Relaxed structures: Si0.1875Ge0.8125/Si0.875Sn0.125 on Si(001)

Each layer is strained to the substrate's lattice, and an alloy is one quasirandom cell.

A superlattice of the two layers (Ge39Si52Sn5), relaxed in r2SCAN:
96
Lattice="7.682 0 0 0 7.682 0 0 0 34.1984" pbc="T T T"
Ge 7.669 3.837 0.632
Ge 7.639 0.009 0.676
Ge 3.845 3.964 0.751
Ge 3.876 7.563 0.798
Ge 1.883 3.834 2.144
Ge 1.884 0.011 2.165
Ge 5.793 3.896 2.16
Si 5.792 7.635 2.176
Ge 5.767 1.901 3.541
Si 1.906 1.931 3.569
Ge 1.869 5.755 3.608
Si 5.808 5.786 3.595
Ge 0.015 1.925 5.022
Ge 3.819 1.927 4.972
Ge 3.87 5.759 4.969
Ge 7.646 5.76 5.088
Ge 3.839 0 6.425
Si 7.68 0.016 6.448
Ge 3.872 3.843 6.449
Si 7.654 3.827 6.47
Ge 1.896 0.001 7.863
Ge 5.784 0.008 7.864
Ge 1.898 3.84 7.866
Si 5.785 3.833 7.867
Ge 1.915 1.916 9.33
Ge 5.769 1.948 9.303
Ge 5.771 5.734 9.298
Ge 1.912 5.765 9.325
Ge 3.853 1.919 10.764
Ge 7.672 1.919 10.786
Ge 3.845 5.759 10.765
Ge 7.679 5.759 10.786
Ge 3.872 0.002 12.23
Ge 0.003 3.837 12.243
Ge 3.839 3.834 12.223
Ge 7.653 7.68 12.252
Ge 1.93 0.027 13.682
Ge 1.929 3.804 13.701
Ge 5.754 3.857 13.689
Si 5.754 7.659 13.674
Si 1.923 1.909 15.132
Ge 5.764 1.881 15.095
Ge 1.939 5.763 15.113
Si 5.745 5.79 15.066
Ge 7.637 5.769 16.486
Ge 0.017 1.904 16.56
Ge 3.83 1.904 16.557
Ge 3.889 5.769 16.554
Si 3.871 3.838 17.95
Si 7.658 3.876 17.908
Si 7.678 7.636 17.945
Si 3.854 7.676 17.986
Si 1.906 3.877 19.231
Si 5.785 3.849 19.332
Si 1.907 7.634 19.307
Si 5.786 7.66 19.342
Si 1.805 1.949 20.529
Si 5.885 1.915 20.664
Si 1.937 5.716 20.694
Si 5.755 5.752 20.746
Si 0.069 1.943 22.069
Sn 3.785 1.939 22.074
Si 0.031 5.73 22.061
Si 3.819 5.718 22.131
Si 0.149 7.664 23.368
Si 0.04 3.853 23.485
Si 3.686 7.571 23.525
Si 3.826 3.922 23.641
Sn 5.804 0.064 24.853
Si 5.817 3.797 24.867
Si 1.885 3.878 24.975
Si 1.865 7.634 24.965
Si 1.81 1.917 26.272
Si 5.896 2.05 26.372
Si 1.891 5.757 26.422
Sn 5.759 5.662 26.55
Sn 3.825 1.948 27.815
Si 0.04 1.954 27.817
Si 0.144 5.752 27.941
Si 3.676 5.747 27.961
Si 0.026 0.014 29.213
Si 0.06 3.847 29.264
Si 3.781 3.928 29.4
Si 3.81 7.606 29.35
Si 5.8 3.891 30.622
Si 5.8 7.642 30.612
Si 1.875 0.003 30.675
Si 1.877 3.85 30.747
Si 5.868 1.922 31.904
Si 1.806 1.904 32.026
Si 1.891 5.788 32.093
Si 5.788 5.77 32.066
Si 7.64 1.91 33.422
Si 3.843 5.78 33.436
Sn 3.875 1.909 33.452
Si 7.675 5.778 33.462
